Relaxed structures: Pnma LaFeO3(100) on F-43m CdTe(110)

2 cells of LaFeO3(100) on 3 of CdTe(110), with [010] along [1-1-2]; the film is strained by +2.2% and +2.2% in the plane and −1.6% along its normal. The learned potential PET-MAD placed the film on the substrate, for up to three pairs of terminations. DFT then relaxed up to 6 Å on each side of the interface, with the rest of the substrate held and the rest of the film rigid, and the same atoms of each slab alone.

The strained slab of Pnma LaFeO3(100) alone (28 Fe, 28 La and 84 O atoms), relaxed in r2SCAN+rVV10:
140
Lattice="4.6152 6.5269 0 -9.2304 6.5269 0 0 0 32" pbc="T T F"
O 0.533 7.358 6.846
O -4.082 10.621 6.846
O -0.217 3.056 6.898
O -4.832 6.318 6.898
La -2.189 1.83 7.829
La -6.804 5.093 7.83
O -2.026 6.68 7.85
Fe -0.838 8.282 7.79
O -6.64 9.941 7.849
Fe -5.453 11.545 7.79
O -0.267 0.39 7.854
Fe 1.085 2.123 7.869
O -4.881 3.653 7.855
La -0.01 5.188 7.89
Fe -3.53 5.386 7.87
La -4.623 8.45 7.89
O -2.278 4.073 8.813
O -6.894 7.335 8.814
O 2.096 5.818 9.118
O -2.519 9.084 9.119
O 0.109 7.939 9.364
O -4.505 11.204 9.363
O 0.389 2.859 9.493
O -4.226 6.122 9.493
La 0.092 0.343 10.444
La -4.524 3.606 10.445
O -1.937 1.741 10.527
O -6.552 5.005 10.528
O -0.341 5.463 10.495
Fe -5.723 6.887 10.55
O -4.956 8.726 10.494
Fe -1.107 3.623 10.55
La 2.372 3.708 10.616
Fe 1.169 6.854 10.561
La -2.244 6.971 10.616
Fe -3.446 10.118 10.561
O -2.576 4.247 11.714
O -7.191 7.511 11.714
O 0.163 8.053 11.853
O -4.453 11.316 11.852
O 0.102 3.148 12.082
O 2.027 5.915 12.082
O -4.513 6.411 12.082
O -2.589 9.178 12.082
La -2.296 2.021 13.147
La -6.912 5.285 13.147
O -1.942 6.687 13.207
O -6.557 9.951 13.207
O -0.275 0.567 13.342
Fe 1.198 1.996 13.276
O -4.89 3.831 13.342
Fe -3.417 5.259 13.276
Fe 3.506 5.259 13.276
Fe -1.109 8.522 13.276
La 0.074 5.232 13.404
La -4.541 8.495 13.404
O -2.316 4.105 14.463
O -6.931 7.368 14.463
O 0.369 7.864 14.465
O -4.247 11.128 14.465
O 0.367 2.973 14.807
O 2.301 5.736 14.814
O -4.248 6.236 14.807
O -2.314 8.999 14.814
La 0.076 0.336 15.876
La -4.539 3.599 15.876
O -0.275 5.463 15.932
O -4.89 8.726 15.932
Fe -1.109 3.627 16
Fe -5.724 6.89 16
Fe 1.199 6.891 16.001
Fe -3.417 10.155 16.001
O -1.942 1.792 16.068
La 2.318 3.653 16.131
O -6.557 5.055 16.068
La -2.297 6.917 16.131
O -2.585 4.279 17.197
O -7.2 7.542 17.197
O 0.097 8.045 17.19
O -4.518 11.309 17.19
O 0.102 3.148 17.535
O 2.027 5.915 17.535
O -4.513 6.411 17.535
O -2.589 9.178 17.535
La -2.296 2.021 18.599
La -6.912 5.285 18.599
Fe 1.198 1.996 18.729
Fe -3.417 5.259 18.729
Fe 3.506 5.259 18.729
O -1.942 6.687 18.66
Fe -1.109 8.522 18.729
O -6.557 9.951 18.66
O -0.275 0.567 18.795
O -4.89 3.831 18.795
La 0.074 5.232 18.857
La -4.541 8.495 18.857
O -2.316 4.105 19.916
O -6.931 7.368 19.916
O 0.369 7.864 19.918
O -4.247 11.128 19.918
O 2.249 5.742 20.137
O -2.366 9.006 20.137
O 0.388 3.025 20.29
O -4.227 6.288 20.29
La 0.029 0.233 21.382
La -4.586 3.496 21.382
Fe -1.148 3.65 21.37
Fe -5.763 6.913 21.37
Fe 1.276 6.909 21.417
Fe -3.339 10.172 21.417
O -1.8 1.823 21.484
O -6.415 5.086 21.484
O -0.259 5.431 21.508
O -4.874 8.694 21.508
La 2.323 3.671 21.612
La -2.292 6.935 21.612
O -2.573 4.36 22.524
O -7.189 7.623 22.524
O 2.332 5.847 22.618
O -2.283 9.111 22.618
O 0.401 7.938 22.728
O -4.214 11.202 22.728
O 0.179 3.098 23.401
O -4.437 6.362 23.401
Fe 1.224 1.748 24.149
La -2.261 2.075 24.079
Fe -3.391 5.011 24.149
La -6.876 5.339 24.079
O -0.208 0.445 24.181
O -4.823 3.708 24.181
La -0.067 5.451 24.215
La -4.683 8.714 24.215
Fe 3.135 5.583 24.296
O -1.748 7.027 24.271
Fe -1.48 8.847 24.296
O -6.364 10.29 24.271
O -2.071 4.246 25.146
O -6.686 7.509 25.146
O 1.776 6.523 25.192
O -2.839 9.787 25.192

The interface (30 Cd, 28 Fe, 28 La, 84 O and 30 Te atoms), relaxed in r2SCAN+rVV10:
200
Lattice="4.6152 6.5269 0 -9.2304 6.5269 0 0 0 56" pbc="T T F"
Te -4.618 5.041 7.359
Te -0.002 5.041 7.359
Te -4.618 11.568 7.359
Cd -2.311 3.733 8.165
Cd 2.304 3.733 8.165
Cd -2.311 10.26 8.165
Cd -4.616 6.459 9.779
Cd -0.001 6.459 9.779
Cd -4.616 12.986 9.779
Te -6.926 8.105 9.908
Te -2.31 8.105 9.908
Te 2.305 8.106 9.908
Cd -2.308 3.264 12.17
Cd 2.308 3.264 12.17
Te -4.615 4.895 12.17
Te 0 4.895 12.17
Cd -2.308 9.79 12.17
Te -4.615 11.422 12.17
Cd 0 0 14.477
Te -2.308 1.632 14.477
Cd -4.615 6.527 14.477
Cd 0 6.527 14.477
Te -6.923 8.159 14.477
Te -2.308 8.159 14.477
Cd -2.308 3.264 16.785
Cd 2.308 3.264 16.785
Te -4.615 4.895 16.785
Te 0 4.895 16.785
Cd -2.308 9.79 16.785
Te -4.615 11.422 16.785
Cd 0 0 19.093
Te -2.308 1.632 19.093
Cd -4.615 6.527 19.093
Cd 0 6.527 19.093
Te -6.923 8.159 19.093
Te -2.308 8.159 19.093
Cd -2.308 3.264 21.4
Cd 2.308 3.263 21.4
Te -4.615 4.895 21.4
Te 0 4.895 21.4
Cd -2.308 9.79 21.4
Te -4.615 11.422 21.4
Cd 0 0 23.708
Te -2.308 1.632 23.708
Cd -4.615 6.527 23.708
Cd 0 6.527 23.708
Te -6.923 8.159 23.708
Te -2.308 8.159 23.708
Cd 2.12 3.452 25.847
Cd -2.274 9.885 25.914
Te -4.659 11.344 25.898
Te -4.472 4.79 25.992
Te -0.147 5.048 26.137
Cd -2.144 3.019 26.214
Cd -4.65 7.075 27.536
Te -7.048 8.269 28.005
Cd -4.375 12.829 28.206
Cd -0.179 6.887 28.356
Te -2.49 8.562 28.371
Te 2.496 7.897 28.523
O -1.089 6.411 30.325
O -8.408 6.181 30.355
O -3.878 3.194 30.532
O -5.872 9.909 30.553
La 1.364 2.102 31.228
La -3.271 5.332 31.308
Fe -2.431 2.219 31.397
Fe -7.052 5.433 31.494
O -6.01 7.241 31.543
La -1.087 8.72 31.549
Fe -4.614 8.896 31.481
O -1.373 3.96 31.596
Fe 0.027 5.547 31.55
La 3.477 5.468 31.574
O 1.484 6.872 31.583
O -3.076 10.121 31.572
O -0.741 1.465 32.443
O 1.235 4.245 32.438
O -3.393 7.522 32.418
O -5.389 4.756 32.476
O -8.047 5.924 33.032
O -0.816 6.36 33.039
O -3.39 2.651 33.07
O -5.373 9.574 33.115
La -1.111 3.753 33.99
La -5.692 7.056 33.964
Fe 0.023 0.582 34.1
Fe -4.591 3.831 34.115
Fe 2.328 3.812 34.13
O 3.153 5.685 34.077
Fe -2.296 7.096 34.115
O -1.453 8.95 34.071
O -3.111 5.228 34.16
O -7.721 8.481 34.192
La 1.171 7.104 34.291
La -3.44 10.357 34.304
O -1.092 1.707 35.306
O 0.853 4.475 35.292
O -5.69 4.981 35.315
O -3.753 7.75 35.291
O -3.744 2.851 35.67
O -8.36 6.114 35.67
O -1.096 6.641 35.67
O -5.711 9.904 35.67
La 1.133 2.224 36.734
La -3.482 5.487 36.734
O 1.468 6.861 36.794
O -3.147 10.125 36.794
Fe -2.293 2.201 36.863
O -1.437 4.066 36.93
Fe -6.908 5.465 36.863
Fe 0.015 5.464 36.864
O -6.052 7.33 36.93
Fe -4.6 8.728 36.864
La 3.512 5.446 36.992
La -1.103 8.709 36.992
O -0.837 1.548 38.05
O 1.129 4.291 38.053
O -5.452 4.811 38.05
O -3.487 7.554 38.053
O -3.491 2.659 38.395
O -8.106 5.922 38.395
O -0.836 6.442 38.402
O -5.451 9.705 38.402
La -1.101 3.812 39.464
O 3.178 5.698 39.519
La -5.717 7.076 39.464
O -1.437 8.962 39.519
Fe 0.016 0.569 39.587
Fe -4.599 3.833 39.587
Fe 2.323 3.832 39.588
Fe -2.293 7.096 39.588
O -3.147 5.23 39.656
La 1.133 7.12 39.719
O -7.762 8.493 39.656
La -3.482 10.383 39.719
O -1.091 1.743 40.785
O 0.867 4.486 40.778
O -5.706 5.007 40.785
O -3.748 7.75 40.778
O -3.744 2.851 41.123
O -8.36 6.114 41.123
O -1.096 6.641 41.123
O -5.711 9.904 41.123
La 1.133 2.224 42.187
La -3.482 5.487 42.187
O 1.468 6.861 42.247
O -3.147 10.125 42.247
Fe -2.293 2.201 42.316
Fe -6.908 5.465 42.316
Fe 0.015 5.464 42.316
Fe -4.6 8.728 42.316
O -1.437 4.066 42.382
La 3.512 5.446 42.444
O -6.052 7.33 42.382
La -1.103 8.709 42.444
O -0.837 1.548 43.503
O 1.129 4.291 43.505
O -5.452 4.811 43.503
O -3.487 7.554 43.505
O -3.506 2.696 43.839
O -8.122 5.959 43.839
O -0.846 6.445 43.849
O -5.461 9.708 43.849
La -1.139 3.84 44.864
La -5.755 7.104 44.864
Fe 0.028 0.588 45.045
Fe 2.313 3.813 45.042
Fe -4.587 3.851 45.045
Fe -2.302 7.077 45.042
O -3.127 5.234 45.068
O 3.183 5.678 45.058
O -7.743 8.497 45.068
O -1.432 8.941 45.058
La 1.094 7.154 45.185
La -3.521 10.418 45.185
O -1.135 1.752 46.072
O 0.828 4.525 46.072
O -5.75 5.016 46.072
O -3.788 7.788 46.072
O -3.737 2.908 46.692
O -8.353 6.171 46.692
O -1.14 6.591 46.689
O -5.755 9.855 46.689
Fe -2.12 2.211 47.635
Fe 0.068 5.303 47.635
Fe -6.735 5.474 47.635
O 1.374 6.944 47.574
Fe -4.547 8.566 47.635
O -3.241 10.208 47.574
La 1.105 2.252 47.668
O -1.5 4.091 47.742
La -3.51 5.515 47.668
O -6.115 7.354 47.742
La 3.282 5.604 47.85
La -1.333 8.868 47.85
O -0.842 1.303 48.683
O 1.347 4.391 48.683
O -5.457 4.567 48.683
O -3.269 7.655 48.683

The strained slab of Pnma LaFeO3(100) alone (28 Fe, 28 La and 84 O atoms), relaxed in r2SCAN+rVV10:
140
Lattice="4.6152 6.5269 0 -9.2304 6.5269 0 0 0 32" pbc="T T F"
O -3.792 3.139 6.901
O -8.409 6.399 6.899
O -1.352 6.572 6.901
O -5.968 9.845 6.897
La 1.343 2.091 7.738
La -3.284 5.362 7.736
O 1.508 6.872 7.777
O -3.097 10.124 7.751
Fe -2.469 2.222 7.886
Fe -7.096 5.47 7.878
La 3.49 5.464 7.927
Fe -0.047 5.636 7.888
La -1.108 8.715 7.92
Fe -4.66 8.912 7.88
O -1.353 3.987 7.985
O -5.964 7.256 7.98
O -0.808 1.477 8.891
O 1.205 4.325 8.878
O -5.425 4.746 8.891
O -3.413 7.585 8.882
O -3.427 2.633 9.483
O -8.052 5.883 9.478
O -0.76 6.399 9.485
O -5.368 9.677 9.48
La -1.067 3.787 10.386
La -5.669 7.042 10.372
Fe 0.016 0.57 10.522
Fe -4.604 3.832 10.524
Fe 2.333 3.847 10.528
O -3.102 5.231 10.54
O 3.151 5.707 10.502
Fe -2.283 7.114 10.528
O -7.707 8.489 10.525
O -1.458 8.967 10.497
La 1.182 7.095 10.726
La -3.433 10.357 10.734
O -1.058 1.73 11.735
O 0.868 4.474 11.723
O -5.679 4.989 11.735
O -3.745 7.745 11.723
O -3.738 2.857 12.087
O -8.353 6.121 12.087
O -1.089 6.647 12.087
O -5.704 9.911 12.087
La 1.14 2.23 13.151
La -3.475 5.494 13.151
O 1.475 6.868 13.211
O -3.14 10.131 13.211
Fe -2.286 2.208 13.28
O -1.43 4.073 13.347
Fe -6.901 5.471 13.28
Fe 0.022 5.471 13.28
O -6.045 7.336 13.347
Fe -4.593 8.734 13.28
La 3.519 5.452 13.409
La -1.096 8.716 13.409
O -0.83 1.555 14.467
O 1.135 4.297 14.47
O -5.446 4.818 14.467
O -3.48 7.561 14.47
O -3.484 2.665 14.812
O -8.099 5.929 14.812
O -0.829 6.448 14.819
O -5.444 9.712 14.819
La -1.095 3.819 15.881
O 3.185 5.705 15.936
La -5.71 7.082 15.881
O -1.43 8.968 15.936
Fe 0.023 0.576 16.004
Fe -4.592 3.839 16.004
Fe 2.329 3.839 16.005
Fe -2.286 7.102 16.005
O -3.14 5.236 16.073
La 1.14 7.126 16.136
O -7.755 8.5 16.073
La -3.475 10.39 16.136
O -1.084 1.75 17.201
O 0.874 4.493 17.195
O -5.699 5.013 17.201
O -3.741 7.757 17.195
O -3.738 2.857 17.539
O -8.353 6.121 17.539
O -1.089 6.647 17.54
O -5.704 9.911 17.54
La 1.14 2.23 18.604
La -3.475 5.494 18.604
Fe -2.286 2.208 18.733
Fe -6.901 5.471 18.733
Fe 0.022 5.471 18.733
O 1.475 6.868 18.664
Fe -4.593 8.734 18.733
O -3.14 10.131 18.664
O -1.43 4.073 18.799
O -6.045 7.336 18.799
La 3.519 5.452 18.861
La -1.096 8.716 18.861
O -0.83 1.555 19.92
O 1.135 4.297 19.922
O -5.446 4.818 19.92
O -3.48 7.561 19.922
O -3.499 2.702 20.256
O -8.115 5.966 20.256
O -0.839 6.452 20.266
O -5.454 9.715 20.266
La -1.133 3.847 21.281
La -5.748 7.11 21.281
Fe 0.035 0.594 21.462
Fe 2.32 3.82 21.459
Fe -4.58 3.858 21.462
O -3.121 5.241 21.485
O 3.19 5.684 21.474
Fe -2.295 7.084 21.459
O -7.736 8.504 21.485
O -1.425 8.948 21.474
La 1.101 7.161 21.602
La -3.514 10.424 21.602
O -1.128 1.759 22.489
O 0.834 4.532 22.489
O -5.743 5.023 22.489
O -3.781 7.795 22.489
O -3.731 2.914 23.108
O -8.346 6.178 23.108
O -1.133 6.598 23.105
O -5.748 9.862 23.105
O 1.381 6.951 23.991
O -3.234 10.214 23.991
Fe -2.113 2.218 24.052
La 1.112 2.259 24.085
Fe 0.075 5.31 24.051
Fe -6.728 5.481 24.052
La -3.503 5.522 24.085
Fe -4.54 8.573 24.051
O -1.493 4.097 24.159
O -6.108 7.361 24.159
La 3.289 5.611 24.267
La -1.326 8.874 24.267
O -0.835 1.31 25.099
O 1.353 4.398 25.099
O -5.45 4.573 25.099
O -3.262 7.661 25.099
